Relaxed crystal structures

Ni7Pd5 (C2/m), relaxed in r2SCAN:
{"group": "C2/m", "cell": {"a": 13.344, "b": 2.651, "c": 9.717, "beta": 117.99}, "sites": [["Ni", "2a", 0, 0, 0], ["Ni", "4i", 0.1296, 0, 0.7455], ["Ni", "4i", 0.1661, 0, 0.495], ["Ni", "4i", 0.4705, 0, 0.7446], ["Pd", "2d", 0, 0.5, 0.5], ["Pd", "4i", 0.1994, 0, 0.258], ["Pd", "4i", 0.3404, 0, 0.0082]]}
